Relaxed structures from a DFT study of O on N's site at the inversion domain boundary of the type IDB* on (10-10) in AlN (P63mc)

They can include metastable forms and reference structures, such as a clean host or a free molecule. Learned potentials proposed many of the starting structures, and made any amorphous part.

A guest at one site (Al168N167O, charge +1), relaxed in r2SCAN:
336
Lattice="9.3213 0 0 0 9.9579 0 0 0 37.7299" pbc="T T T"
N 3.107 3.046 0.869
N 6.214 3.046 0.87
N 9.32 3.046 0.869
Al 3.107 4.946 0.857
Al 6.214 4.947 0.858
Al 9.32 4.946 0.857
N 3.107 8.025 0.87
N 6.214 8.026 0.873
N 9.32 8.025 0.87
Al 3.107 9.925 0.856
Al 6.214 9.925 0.86
Al 9.32 9.925 0.856
Al 1.553 2.457 1.749
Al 1.553 7.432 1.749
N 1.553 0.557 1.767
N 4.658 0.557 1.771
N 7.769 0.557 1.771
Al 4.66 2.457 1.752
Al 7.767 2.457 1.752
N 1.553 5.534 1.766
N 4.66 5.535 1.767
N 7.768 5.535 1.767
Al 4.659 7.434 1.754
Al 7.768 7.434 1.754
Al 1.553 4.947 3.548
Al 4.662 4.946 3.549
Al 7.765 4.946 3.549
Al 1.553 9.918 3.541
N 1.553 3.045 3.559
N 4.659 3.043 3.561
N 7.768 3.043 3.561
N 1.553 8.022 3.56
N 4.657 8.025 3.566
N 7.77 8.025 3.566
Al 4.663 9.924 3.55
Al 7.764 9.924 3.55
Al 0 2.455 4.433
Al 3.106 2.455 4.433
Al 6.214 2.453 4.442
Al 0.002 7.427 4.439
Al 3.104 7.427 4.439
Al 6.214 7.429 4.444
N 0.011 0.555 4.468
N 3.095 0.555 4.468
N 6.214 0.554 4.463
N 0 5.532 4.459
N 3.106 5.532 4.459
N 6.214 5.533 4.456
N 0 3.033 6.247
N 3.106 3.033 6.247
N 6.214 3.048 6.246
Al 3.117 4.938 6.244
Al 6.214 4.942 6.249
Al 9.31 4.938 6.244
N 6.214 8.031 6.249
Al 3.149 9.906 6.225
Al 9.278 9.906 6.225
N 0.016 8.041 6.257
N 3.09 8.041 6.257
Al 6.214 9.918 6.253
N 4.648 0.546 7.123
N 7.78 0.546 7.123
O 1.553 0.561 7.109
Al 4.668 2.47 7.12
Al 7.76 2.47 7.12
Al 1.553 2.58 7.126
N 1.553 5.485 7.123
N 4.658 5.521 7.117
N 7.769 5.521 7.117
Al 1.553 7.4 7.112
Al 4.662 7.44 7.119
Al 7.765 7.44 7.119
Al 4.667 0.642 9.009
Al 7.76 0.642 9.009
N 1.553 2.538 8.974
N 4.661 2.559 8.993
N 7.766 2.559 8.993
Al 1.553 5.618 9.012
Al 4.661 5.617 9.004
Al 7.766 5.617 9.004
N 1.553 7.54 8.981
N 4.66 7.538 8.992
N 7.768 7.538 8.992
Al 1.553 0.656 9.052
N 0.004 0.05 9.847
N 3.102 0.05 9.847
N 6.214 0.05 9.865
Al 3.117 3.143 9.869
Al 6.214 3.145 9.869
Al 9.311 3.143 9.869
N 0.002 5.027 9.864
N 3.104 5.027 9.864
N 6.214 5.032 9.864
Al 3.108 8.111 9.862
Al 6.214 8.116 9.866
Al 9.319 8.111 9.862
N 0.002 2.543 11.65
N 3.104 2.543 11.65
Al 3.108 0.647 11.675
Al 6.214 0.65 11.674
Al 9.32 0.647 11.675
N 6.214 2.546 11.655
Al 0 5.628 11.674
Al 3.107 5.628 11.674
Al 6.214 5.628 11.673
N 0 7.527 11.651
N 3.106 7.527 11.651
N 6.214 7.525 11.655
N 1.553 0.055 12.546
N 4.659 0.055 12.547
N 7.769 0.055 12.547
Al 1.553 3.134 12.563
Al 4.66 3.134 12.562
Al 7.767 3.134 12.562
N 1.553 5.034 12.551
N 4.659 5.034 12.551
N 7.768 5.034 12.551
Al 1.553 8.11 12.561
Al 4.661 8.11 12.561
Al 7.767 8.11 12.561
N 1.553 2.543 14.344
N 4.659 2.543 14.344
N 7.768 2.543 14.344
N 1.553 7.523 14.344
N 4.66 7.523 14.344
N 7.768 7.523 14.344
Al 1.553 0.644 14.358
Al 4.66 0.644 14.357
Al 7.768 0.644 14.357
Al 1.553 5.623 14.359
Al 4.66 5.623 14.358
Al 7.768 5.623 14.358
N 0 0.054 15.241
N 3.106 0.054 15.241
N 6.214 0.054 15.24
N 0 5.033 15.242
N 3.107 5.033 15.242
N 6.214 5.033 15.242
Al 0 3.133 15.253
Al 3.107 3.133 15.253
Al 6.214 3.133 15.252
Al 0 8.111 15.253
Al 3.107 8.111 15.253
Al 6.214 8.111 15.252
Al 0 0.643 17.046
Al 3.107 0.643 17.046
Al 6.214 0.643 17.045
N 0 2.543 17.036
N 3.107 2.543 17.036
N 6.214 2.543 17.036
Al 0 5.622 17.047
Al 3.107 5.622 17.047
Al 6.214 5.622 17.046
N 0 7.522 17.036
N 3.107 7.522 17.036
N 6.214 7.522 17.036
N 1.553 0.054 17.933
N 4.66 0.054 17.933
N 7.767 0.054 17.933
Al 1.553 3.133 17.942
Al 4.66 3.133 17.941
Al 7.767 3.133 17.941
N 1.553 5.033 17.934
N 4.66 5.033 17.934
N 7.767 5.033 17.934
Al 1.553 8.112 17.942
Al 4.66 8.112 17.942
Al 7.767 8.112 17.942
Al 1.553 0.644 19.735
Al 4.66 0.644 19.735
Al 7.767 0.644 19.735
N 1.553 2.544 19.728
N 4.66 2.544 19.728
N 7.767 2.544 19.728
Al 1.553 5.623 19.735
Al 4.66 5.623 19.735
Al 7.767 5.623 19.735
N 1.553 7.523 19.728
N 4.66 7.523 19.728
N 7.767 7.523 19.728
N -0.001 0.055 20.625
N 3.107 0.055 20.625
N 6.214 0.055 20.625
Al 0 3.134 20.63
Al 3.107 3.134 20.63
Al 6.214 3.134 20.63
N -0.001 5.034 20.625
N 3.107 5.034 20.625
N 6.214 5.034 20.625
Al 0 8.113 20.63
Al 3.107 8.113 20.63
Al 6.214 8.113 20.63
Al 0 0.645 22.425
Al 3.107 0.645 22.425
Al 6.214 0.645 22.425
N 0 2.546 22.42
N 3.107 2.546 22.42
N 6.214 2.546 22.42
Al 0 5.624 22.425
Al 3.107 5.624 22.425
Al 6.214 5.624 22.425
N 0 7.525 22.42
N 3.107 7.525 22.42
N 6.214 7.525 22.42
N 1.553 0.057 23.317
N 4.66 0.057 23.317
N 7.767 0.057 23.317
Al 1.553 3.139 23.314
Al 4.66 3.139 23.314
Al 7.767 3.139 23.314
N 1.553 5.036 23.317
N 4.66 5.036 23.317
N 7.767 5.036 23.317
Al 1.553 8.118 23.314
Al 4.66 8.118 23.314
Al 7.767 8.118 23.314
Al 1.553 0.652 25.119
Al 4.66 0.652 25.119
Al 7.767 0.652 25.119
N 1.553 2.542 25.109
N 4.66 2.542 25.109
N 7.767 2.542 25.109
Al 1.553 5.631 25.119
Al 4.66 5.631 25.119
Al 7.767 5.631 25.119
N 1.553 7.521 25.109
N 4.66 7.521 25.109
N 7.767 7.521 25.109
N 0 0.07 25.982
N 3.107 0.07 25.982
N 6.214 0.07 25.982
Al 0 3.128 25.978
Al 3.107 3.128 25.978
Al 6.214 3.128 25.978
N 0 5.049 25.982
N 3.107 5.049 25.982
N 6.214 5.049 25.982
Al 0 8.107 25.978
Al 3.107 8.107 25.978
Al 6.214 8.107 25.978
N -0.001 3.033 27.859
N 3.107 3.033 27.859
N 6.214 3.033 27.859
Al -0.001 4.954 27.862
Al 3.107 4.954 27.862
Al 6.214 4.954 27.862
N -0.001 8.012 27.859
N 3.107 8.012 27.859
N 6.214 8.012 27.859
Al -0.001 9.933 27.862
Al 3.107 9.933 27.862
Al 6.214 9.933 27.862
N 1.553 0.561 28.733
N 4.66 0.561 28.733
N 7.767 0.561 28.733
Al 1.553 2.451 28.72
Al 4.66 2.451 28.72
Al 7.767 2.451 28.72
N 1.553 5.54 28.733
N 4.66 5.54 28.733
N 7.767 5.54 28.733
Al 1.553 7.43 28.721
Al 4.66 7.43 28.72
Al 7.767 7.43 28.72
N 1.553 3.045 30.525
N 4.66 3.045 30.525
N 7.767 3.045 30.525
Al 1.553 4.942 30.525
Al 4.66 4.942 30.525
Al 7.767 4.942 30.525
N 1.553 8.024 30.525
N 4.66 8.024 30.525
N 7.767 8.024 30.525
Al 1.553 9.921 30.525
Al 4.66 9.921 30.525
Al 7.767 9.921 30.525
N -0.001 0.556 31.422
N 3.107 0.556 31.422
N 6.214 0.556 31.422
Al -0.001 2.457 31.414
Al 3.107 2.458 31.414
Al 6.214 2.458 31.414
N -0.001 5.535 31.421
N 3.107 5.535 31.421
N 6.214 5.535 31.421
Al -0.001 7.436 31.414
Al 3.107 7.436 31.414
Al 6.214 7.436 31.414
N -0.001 3.047 33.216
N 3.107 3.047 33.216
N 6.214 3.047 33.216
Al -0.001 4.946 33.209
Al 3.107 4.946 33.209
Al 6.214 4.946 33.209
N -0.001 8.026 33.217
N 3.107 8.026 33.217
N 6.214 8.026 33.216
Al -0.001 9.925 33.21
Al 3.107 9.925 33.21
Al 6.214 9.925 33.209
N 1.553 0.558 34.113
N 4.66 0.558 34.114
N 7.767 0.558 34.114
Al 1.553 2.458 34.104
Al 4.66 2.458 34.104
Al 7.767 2.458 34.104
N 1.553 5.537 34.113
N 4.66 5.537 34.113
N 7.767 5.537 34.113
Al 1.553 7.436 34.104
Al 4.66 7.437 34.105
Al 7.767 7.437 34.105
N 1.553 3.047 35.908
N 4.66 3.047 35.908
N 7.767 3.047 35.908
Al 1.553 4.947 35.897
Al 4.66 4.947 35.898
Al 7.767 4.947 35.898
N 1.553 8.026 35.908
N 4.66 8.026 35.909
N 7.767 8.026 35.909
Al 1.553 9.926 35.898
Al 4.66 9.926 35.898
Al 7.767 9.926 35.898
N -0.001 0.558 36.805
N 3.107 0.558 36.805
N 6.214 0.558 36.808
Al -0.001 2.458 36.792
Al 3.107 2.458 36.792
Al 6.214 2.458 36.793
N -0.001 5.537 36.805
N 3.107 5.537 36.805
N 6.214 5.537 36.806
Al -0.001 7.436 36.793
Al 3.107 7.436 36.793
Al 6.214 7.437 36.795

A guest at one site (Al168N167O, charge +1), relaxed in r2SCAN:
336
Lattice="9.3213 0 0 0 9.9579 0 0 0 37.7299" pbc="T T T"
N -0.001 3.041 0.872
N 3.106 3.043 0.871
N 6.214 3.043 0.871
Al -0.001 4.942 0.855
Al 3.107 4.943 0.855
Al 6.212 4.943 0.855
N -0.001 8.02 0.868
N 3.106 8.02 0.869
N 6.214 8.02 0.868
Al -0.001 9.919 0.856
Al 3.107 9.92 0.856
Al 6.213 9.92 0.856
Al 1.555 2.449 1.746
Al 4.66 2.449 1.749
Al 7.765 2.449 1.746
Al 1.553 7.429 1.749
Al 7.767 7.429 1.749
N 1.551 0.552 1.769
N 4.66 0.551 1.764
N 7.768 0.552 1.769
N 1.552 5.528 1.766
N 4.66 5.53 1.764
N 7.768 5.528 1.766
Al 4.66 7.43 1.752
Al 1.561 4.946 3.546
Al 4.66 4.945 3.547
Al 7.758 4.946 3.546
Al 1.558 9.913 3.549
Al 4.66 9.915 3.546
Al 7.761 9.913 3.549
N 1.55 3.041 3.572
N 4.66 3.041 3.556
N 7.77 3.041 3.571
N 1.549 8.014 3.559
N 4.66 8.017 3.558
N 7.771 8.014 3.559
Al -0.001 2.423 4.374
Al 3.114 2.439 4.435
Al 6.206 2.439 4.435
Al -0.001 7.422 4.437
Al 3.108 7.427 4.443
Al 6.212 7.428 4.443
N 3.106 0.547 4.452
N 6.214 0.547 4.452
N -0.001 0.558 4.467
N -0.001 5.508 4.459
N 3.106 5.529 4.454
N 6.214 5.529 4.454
O -0.001 3.057 6.245
N 3.098 3.051 6.233
N 6.222 3.051 6.233
Al 3.115 4.944 6.247
Al 6.205 4.944 6.247
N -0.001 8.006 6.246
N 3.102 8.023 6.247
N 6.218 8.023 6.247
Al 3.108 9.914 6.247
Al 6.212 9.914 6.247
Al -0.001 5.011 6.251
Al -0.001 9.893 6.253
N 4.66 0.545 7.111
N 1.541 0.566 7.103
N 7.779 0.566 7.103
Al 1.601 2.455 7.137
Al 4.66 2.462 7.113
Al 7.719 2.455 7.137
N 1.548 5.489 7.123
N 4.66 5.519 7.119
N 7.772 5.489 7.123
Al 1.558 7.431 7.12
Al 4.66 7.444 7.119
Al 7.762 7.431 7.12
Al 1.548 0.638 9.007
Al 4.66 0.639 9.001
Al 7.772 0.638 9.007
N 1.544 2.571 8.981
N 4.66 2.563 8.983
N 7.776 2.571 8.981
Al 1.553 5.617 9.018
Al 4.66 5.623 9.008
Al 7.767 5.617 9.018
N 1.553 7.535 8.987
N 4.66 7.542 8.991
N 7.767 7.535 8.987
N -0.001 0.052 9.862
N 3.103 0.057 9.858
N 6.217 0.057 9.858
Al 3.111 3.147 9.867
Al 6.21 3.147 9.867
Al -0.001 3.15 9.879
N -0.001 5.035 9.872
N 3.108 5.033 9.867
N 6.213 5.033 9.867
Al -0.001 8.117 9.866
Al 3.107 8.122 9.865
Al 6.213 8.122 9.865
Al -0.001 0.65 11.676
Al 3.106 0.652 11.672
Al 6.214 0.652 11.672
N 0 2.548 11.656
N 3.105 2.55 11.651
N 6.215 2.55 11.651
Al -0.001 5.635 11.681
Al 3.107 5.633 11.677
Al 6.213 5.633 11.677
N 0 7.53 11.655
N 3.106 7.53 11.654
N 6.214 7.53 11.654
N 4.66 0.06 12.549
N 1.554 0.06 12.552
N 7.767 0.06 12.552
Al 1.554 3.138 12.565
Al 4.66 3.137 12.562
Al 7.766 3.138 12.565
N 1.554 5.038 12.554
N 4.66 5.038 12.553
N 7.767 5.038 12.554
Al 1.554 8.117 12.564
Al 4.66 8.117 12.562
Al 7.767 8.117 12.564
N 1.553 2.548 14.347
N 4.66 2.548 14.345
N 7.767 2.548 14.347
N 1.553 7.527 14.347
N 4.66 7.527 14.346
N 7.767 7.527 14.347
Al 1.553 0.648 14.36
Al 4.66 0.648 14.358
Al 7.767 0.648 14.36
Al 1.553 5.628 14.361
Al 4.66 5.627 14.36
Al 7.767 5.628 14.361
N 0 0.058 15.244
N 3.107 0.058 15.243
N 6.213 0.058 15.243
N 0 5.037 15.245
N 3.107 5.037 15.245
N 6.213 5.037 15.245
Al 0 3.137 15.254
Al 3.107 3.137 15.254
Al 6.213 3.137 15.254
Al 0 8.116 15.254
Al 3.107 8.116 15.254
Al 6.214 8.116 15.254
Al 0 0.647 17.048
Al 3.107 0.647 17.047
Al 6.214 0.647 17.047
N 0 2.547 17.039
N 3.107 2.547 17.038
N 6.214 2.547 17.038
Al 0 5.626 17.048
Al 3.107 5.626 17.048
Al 6.214 5.626 17.048
N 0 7.526 17.039
N 3.107 7.526 17.039
N 6.214 7.526 17.039
N 1.553 0.057 17.935
N 4.66 0.057 17.936
N 7.767 0.057 17.935
Al 1.553 3.136 17.943
Al 4.66 3.136 17.943
Al 7.767 3.136 17.943
N 1.553 5.036 17.936
N 4.66 5.036 17.936
N 7.767 5.036 17.936
Al 1.553 8.115 17.943
Al 4.66 8.115 17.943
Al 7.767 8.115 17.943
Al 1.553 0.647 19.736
Al 4.66 0.647 19.736
Al 7.767 0.647 19.736
N 1.553 2.547 19.73
N 4.66 2.547 19.73
N 7.767 2.547 19.73
Al 1.553 5.626 19.737
Al 4.66 5.626 19.737
Al 7.767 5.626 19.737
N 1.553 7.526 19.73
N 4.66 7.526 19.73
N 7.767 7.526 19.73
N 0 0.058 20.627
N 3.107 0.058 20.627
N 6.214 0.058 20.627
Al 0 3.137 20.631
Al 3.107 3.137 20.631
Al 6.214 3.137 20.631
N 0 5.037 20.627
N 3.107 5.037 20.627
N 6.214 5.037 20.627
Al 0 8.116 20.631
Al 3.107 8.116 20.631
Al 6.214 8.116 20.631
Al 0 0.647 22.426
Al 3.107 0.647 22.426
Al 6.214 0.647 22.426
N 0 2.548 22.422
N 3.107 2.548 22.422
N 6.214 2.548 22.422
Al 0 5.626 22.426
Al 3.107 5.626 22.426
Al 6.214 5.626 22.426
N 0 7.527 22.422
N 3.107 7.527 22.422
N 6.214 7.527 22.422
N 1.553 0.06 23.318
N 4.66 0.06 23.318
N 7.767 0.06 23.318
Al 1.553 3.142 23.315
Al 4.66 3.142 23.315
Al 7.767 3.142 23.315
N 1.553 5.039 23.318
N 4.66 5.039 23.318
N 7.767 5.039 23.318
Al 1.553 8.121 23.315
Al 4.66 8.121 23.315
Al 7.767 8.121 23.315
Al 1.553 0.654 25.119
Al 4.66 0.654 25.119
Al 7.767 0.654 25.119
N 1.553 2.544 25.11
N 4.66 2.544 25.11
N 7.767 2.544 25.11
Al 1.553 5.633 25.119
Al 4.66 5.633 25.119
Al 7.767 5.633 25.119
N 1.553 7.523 25.11
N 4.66 7.523 25.11
N 7.767 7.523 25.11
N 0 0.072 25.983
N 3.107 0.072 25.983
N 6.214 0.072 25.983
Al 0 3.13 25.977
Al 3.107 3.13 25.977
Al 6.214 3.13 25.977
N 0 5.051 25.983
N 3.107 5.051 25.983
N 6.214 5.051 25.983
Al 0 8.109 25.977
Al 3.107 8.109 25.977
Al 6.214 8.109 25.977
N -0.001 3.034 27.86
N 3.107 3.034 27.86
N 6.214 3.034 27.86
Al -0.001 4.954 27.862
Al 3.107 4.954 27.862
Al 6.214 4.954 27.862
N -0.001 8.013 27.86
N 3.107 8.013 27.86
N 6.214 8.013 27.86
Al -0.001 9.933 27.862
Al 3.107 9.933 27.862
Al 6.214 9.933 27.862
N 1.553 0.562 28.733
N 4.66 0.562 28.733
N 7.767 0.562 28.733
Al 1.553 2.451 28.72
Al 4.66 2.451 28.72
Al 7.767 2.451 28.72
N 1.553 5.54 28.733
N 4.66 5.54 28.733
N 7.767 5.54 28.733
Al 1.553 7.43 28.719
Al 4.66 7.43 28.719
Al 7.767 7.43 28.719
N 1.553 3.044 30.525
N 4.66 3.044 30.525
N 7.767 3.044 30.525
Al 1.553 4.942 30.524
Al 4.66 4.942 30.524
Al 7.767 4.942 30.524
N 1.553 8.023 30.525
N 4.66 8.023 30.525
N 7.767 8.023 30.525
Al 1.553 9.921 30.524
Al 4.66 9.921 30.524
Al 7.767 9.921 30.524
N -0.001 0.555 31.421
N 3.107 0.556 31.422
N 6.214 0.555 31.422
Al -0.001 2.456 31.413
Al 3.107 2.456 31.413
Al 6.214 2.456 31.413
N -0.001 5.534 31.421
N 3.107 5.534 31.421
N 6.214 5.534 31.421
Al -0.001 7.435 31.413
Al 3.107 7.435 31.413
Al 6.214 7.435 31.413
N -0.001 3.045 33.216
N 3.106 3.045 33.217
N 6.214 3.045 33.217
Al -0.001 4.944 33.208
Al 3.107 4.944 33.208
Al 6.214 4.944 33.208
N -0.001 8.024 33.216
N 3.107 8.024 33.216
N 6.214 8.024 33.216
Al -0.001 9.923 33.208
Al 3.107 9.923 33.208
Al 6.214 9.923 33.208
N 1.553 0.555 34.113
N 4.66 0.555 34.113
N 7.767 0.555 34.113
Al 1.553 2.455 34.103
Al 4.66 2.455 34.103
Al 7.767 2.455 34.103
N 1.553 5.534 34.112
N 4.66 5.534 34.113
N 7.767 5.534 34.112
Al 1.553 7.434 34.102
Al 4.66 7.434 34.102
Al 7.767 7.434 34.102
N 1.553 3.044 35.908
N 4.66 3.044 35.909
N 7.767 3.044 35.908
Al 1.553 4.944 35.895
Al 4.66 4.944 35.896
Al 7.767 4.944 35.895
N 1.553 8.023 35.907
N 4.66 8.023 35.907
N 7.767 8.023 35.907
Al 1.553 9.922 35.896
Al 4.66 9.923 35.897
Al 7.767 9.922 35.896
N -0.001 0.554 36.805
N 3.106 0.554 36.805
N 6.214 0.554 36.805
Al -0.001 2.453 36.791
Al 3.106 2.453 36.791
Al 6.214 2.453 36.791
N -0.001 5.532 36.804
N 3.106 5.533 36.804
N 6.214 5.533 36.804
Al -0.001 7.432 36.79
Al 3.106 7.433 36.791
Al 6.214 7.433 36.791

A guest at one site (Al168N167O, charge +1), relaxed in r2SCAN:
336
Lattice="9.3213 0 0 0 9.9579 0 0 0 37.7299" pbc="T T T"
Al -0.001 9.91 0.849
N -0.001 3.039 0.868
N 3.106 3.037 0.87
N 6.214 3.037 0.87
Al -0.001 4.94 0.856
Al 3.108 4.939 0.857
Al 6.212 4.939 0.857
N -0.001 8.015 0.869
N 3.104 8.019 0.874
N 6.216 8.019 0.874
Al 3.11 9.917 0.856
Al 6.211 9.917 0.856
Al 1.553 2.452 1.746
Al 7.768 2.452 1.746
N 1.542 0.549 1.777
N 4.66 0.548 1.771
N 7.778 0.549 1.777
Al 4.66 2.45 1.755
N 1.553 5.525 1.769
N 4.66 5.527 1.765
N 7.767 5.525 1.769
Al 1.551 7.422 1.752
Al 4.66 7.426 1.757
Al 7.769 7.422 1.752
Al 1.603 9.901 3.528
Al 7.717 9.901 3.528
N 1.549 3.017 3.559
N 4.66 3.035 3.558
N 7.771 3.017 3.559
Al 1.559 4.935 3.552
Al 4.66 4.94 3.553
Al 7.761 4.935 3.552
N 1.54 8.029 3.566
N 4.66 8.019 3.561
N 7.78 8.029 3.566
Al 4.66 9.917 3.556
Al -0.001 2.524 4.449
Al 0 7.397 4.449
N 3.095 0.55 4.459
N 6.225 0.55 4.459
O -0.001 0.56 4.451
Al 3.114 2.451 4.454
Al 6.206 2.451 4.454
N -0.001 5.507 4.453
N 3.104 5.525 4.451
N 6.216 5.525 4.451
Al 3.11 7.421 4.453
Al 6.211 7.421 4.453
N -0.001 3.029 6.237
N 3.107 3.048 6.241
N 6.213 3.048 6.241
N -0.001 8.036 6.228
N 3.106 8.024 6.242
N 6.214 8.024 6.242
Al 0 4.933 6.264
Al 3.109 4.939 6.258
Al 6.212 4.939 6.258
Al -0.001 9.895 6.327
Al 3.114 9.91 6.265
Al 6.207 9.91 6.265
N 1.551 0.55 7.1
N 4.66 0.546 7.115
N 7.769 0.55 7.1
Al 1.562 2.472 7.123
Al 4.66 2.468 7.122
Al 7.759 2.472 7.123
N 1.55 5.517 7.115
N 4.66 5.521 7.116
N 7.77 5.517 7.115
Al 1.558 7.433 7.118
Al 4.66 7.438 7.122
Al 7.762 7.433 7.118
Al 1.554 0.646 9.01
Al 4.66 0.644 9.008
Al 7.766 0.646 9.01
N 1.553 2.562 8.987
N 4.66 2.563 8.991
N 7.767 2.562 8.987
Al 1.553 5.621 9.009
Al 4.66 5.62 9.008
Al 7.768 5.621 9.009
N 1.552 7.543 8.985
N 4.66 7.542 8.99
N 7.769 7.543 8.985
N 0 0.056 9.857
N 3.105 0.056 9.86
N 6.215 0.056 9.86
Al 0 3.145 9.868
Al 3.108 3.146 9.867
Al 6.213 3.146 9.867
N 0 5.034 9.864
N 3.106 5.035 9.864
N 6.215 5.035 9.864
Al 0 8.122 9.865
Al 3.107 8.123 9.865
Al 6.214 8.123 9.865
Al 0 0.653 11.672
Al 3.106 0.654 11.672
Al 6.214 0.654 11.672
N 0 2.55 11.653
N 3.106 2.551 11.654
N 6.214 2.551 11.654
Al 0 5.633 11.674
Al 3.107 5.633 11.673
Al 6.214 5.633 11.673
N 0 7.53 11.653
N 3.106 7.53 11.653
N 6.214 7.53 11.653
N 1.553 0.06 12.55
N 4.66 0.06 12.55
N 7.768 0.06 12.55
Al 1.553 3.138 12.561
Al 4.66 3.138 12.561
Al 7.767 3.138 12.561
N 1.553 5.039 12.552
N 4.66 5.039 12.552
N 7.767 5.039 12.552
Al 1.553 8.117 12.561
Al 4.66 8.117 12.56
Al 7.767 8.117 12.561
N 1.553 2.549 14.346
N 4.66 2.549 14.346
N 7.767 2.549 14.346
N 1.553 7.528 14.346
N 4.66 7.528 14.345
N 7.767 7.528 14.346
Al 1.553 0.649 14.356
Al 4.66 0.649 14.356
Al 7.767 0.649 14.356
Al 1.553 5.628 14.357
Al 4.66 5.628 14.357
Al 7.767 5.628 14.357
N 0 0.059 15.243
N 3.107 0.059 15.242
N 6.214 0.059 15.242
N 0 5.038 15.243
N 3.107 5.038 15.243
N 6.214 5.038 15.243
Al 0 3.138 15.251
Al 3.107 3.138 15.251
Al 6.214 3.138 15.251
Al 0 8.117 15.251
Al 3.107 8.117 15.251
Al 6.214 8.117 15.251
Al 0 0.648 17.045
Al 3.107 0.648 17.044
Al 6.214 0.648 17.044
N 0 2.548 17.038
N 3.107 2.548 17.038
N 6.214 2.548 17.038
Al 0 5.627 17.045
Al 3.107 5.627 17.045
Al 6.214 5.627 17.045
N 0 7.527 17.038
N 3.107 7.527 17.037
N 6.214 7.527 17.037
N 1.553 0.059 17.935
N 4.66 0.059 17.934
N 7.767 0.059 17.935
Al 1.553 3.138 17.94
Al 4.66 3.138 17.94
Al 7.767 3.138 17.94
N 1.553 5.037 17.935
N 4.66 5.037 17.935
N 7.767 5.037 17.935
Al 1.553 8.117 17.94
Al 4.66 8.117 17.94
Al 7.767 8.117 17.94
Al 1.553 0.648 19.733
Al 4.66 0.648 19.733
Al 7.767 0.648 19.733
N 1.553 2.548 19.729
N 4.66 2.548 19.729
N 7.767 2.548 19.729
Al 1.553 5.627 19.734
Al 4.66 5.627 19.734
Al 7.767 5.627 19.734
N 1.553 7.527 19.729
N 4.66 7.527 19.729
N 7.767 7.527 19.729
N 0 0.059 20.626
N 3.107 0.059 20.626
N 6.214 0.059 20.626
Al 0 3.139 20.628
Al 3.107 3.139 20.628
Al 6.214 3.139 20.628
N 0 5.038 20.626
N 3.107 5.038 20.626
N 6.214 5.038 20.626
Al 0 8.118 20.628
Al 3.107 8.118 20.628
Al 6.214 8.118 20.628
Al 0 0.649 22.423
Al 3.107 0.649 22.423
Al 6.214 0.649 22.423
N 0 2.55 22.421
N 3.107 2.55 22.421
N 6.214 2.55 22.421
Al 0 5.628 22.423
Al 3.107 5.628 22.423
Al 6.214 5.628 22.423
N 0 7.529 22.421
N 3.107 7.529 22.421
N 6.214 7.529 22.421
N 1.553 0.062 23.318
N 4.66 0.062 23.318
N 7.767 0.062 23.318
Al 1.553 3.143 23.312
Al 4.66 3.143 23.312
Al 7.767 3.143 23.312
N 1.553 5.041 23.318
N 4.66 5.041 23.318
N 7.767 5.041 23.318
Al 1.553 8.122 23.312
Al 4.66 8.122 23.312
Al 7.767 8.122 23.312
Al 1.553 0.656 25.117
Al 4.66 0.656 25.117
Al 7.767 0.656 25.117
N 1.553 2.546 25.11
N 4.66 2.546 25.11
N 7.767 2.546 25.11
Al 1.553 5.635 25.117
Al 4.66 5.635 25.117
Al 7.767 5.635 25.117
N 1.553 7.525 25.11
N 4.66 7.525 25.11
N 7.767 7.525 25.11
N 0 0.074 25.984
N 3.107 0.074 25.984
N 6.214 0.074 25.984
Al 0 3.132 25.976
Al 3.107 3.132 25.976
Al 6.214 3.132 25.976
N 0 5.053 25.984
N 3.107 5.053 25.983
N 6.214 5.053 25.983
Al 0 8.111 25.976
Al 3.107 8.111 25.976
Al 6.214 8.111 25.976
N 0 3.036 27.86
N 3.107 3.036 27.86
N 6.214 3.036 27.86
Al 0 4.956 27.86
Al 3.107 4.956 27.86
Al 6.214 4.956 27.86
N 0 8.015 27.86
N 3.107 8.015 27.86
N 6.214 8.015 27.86
Al 0 9.935 27.86
Al 3.107 9.935 27.86
Al 6.214 9.935 27.86
N 1.553 0.563 28.734
N 4.66 0.563 28.734
N 7.767 0.563 28.734
Al 1.553 2.453 28.718
Al 4.66 2.453 28.718
Al 7.767 2.453 28.718
N 1.553 5.542 28.734
N 4.66 5.542 28.734
N 7.767 5.542 28.734
Al 1.553 7.432 28.718
Al 4.66 7.432 28.718
Al 7.767 7.432 28.718
N 1.553 3.045 30.526
N 4.66 3.045 30.525
N 7.767 3.045 30.526
Al 1.553 4.942 30.523
Al 4.66 4.942 30.523
Al 7.767 4.942 30.523
N 1.553 8.024 30.526
N 4.66 8.024 30.526
N 7.767 8.024 30.526
Al 1.553 9.921 30.523
Al 4.66 9.921 30.523
Al 7.767 9.921 30.523
N 0 0.556 31.423
N 3.107 0.556 31.423
N 6.214 0.556 31.423
Al 0 2.457 31.412
Al 3.107 2.457 31.412
Al 6.214 2.457 31.412
N 0 5.534 31.422
N 3.107 5.535 31.423
N 6.214 5.535 31.423
Al 0 7.435 31.412
Al 3.107 7.435 31.412
Al 6.214 7.435 31.412
N 0 3.044 33.217
N 3.107 3.044 33.217
N 6.213 3.044 33.217
Al 0 4.944 33.207
Al 3.107 4.944 33.207
Al 6.214 4.944 33.207
N 0 8.023 33.218
N 3.107 8.023 33.218
N 6.213 8.023 33.218
Al 0 9.922 33.207
Al 3.107 9.922 33.208
Al 6.213 9.922 33.208
N 1.553 0.554 34.114
N 4.66 0.554 34.116
N 7.767 0.554 34.114
Al 1.553 2.454 34.101
Al 4.66 2.454 34.102
Al 7.767 2.454 34.101
N 1.553 5.533 34.114
N 4.66 5.533 34.115
N 7.767 5.533 34.114
Al 1.553 7.433 34.102
Al 4.66 7.433 34.104
Al 7.767 7.433 34.102
N 1.553 3.042 35.908
N 4.66 3.042 35.909
N 7.767 3.042 35.908
Al 1.553 4.942 35.896
Al 4.66 4.942 35.897
Al 7.767 4.942 35.896
N 1.553 8.021 35.909
N 4.66 8.022 35.912
N 7.767 8.021 35.909
Al 1.553 9.92 35.895
Al 4.66 9.921 35.898
Al 7.767 9.92 35.895
N -0.001 0.552 36.807
N 3.105 0.552 36.809
N 6.216 0.552 36.809
Al -0.001 2.452 36.789
Al 3.107 2.452 36.791
Al 6.214 2.452 36.791
N -0.001 5.529 36.805
N 3.106 5.53 36.806
N 6.214 5.53 36.806
Al 0 7.428 36.789
Al 3.106 7.43 36.794
Al 6.214 7.43 36.794
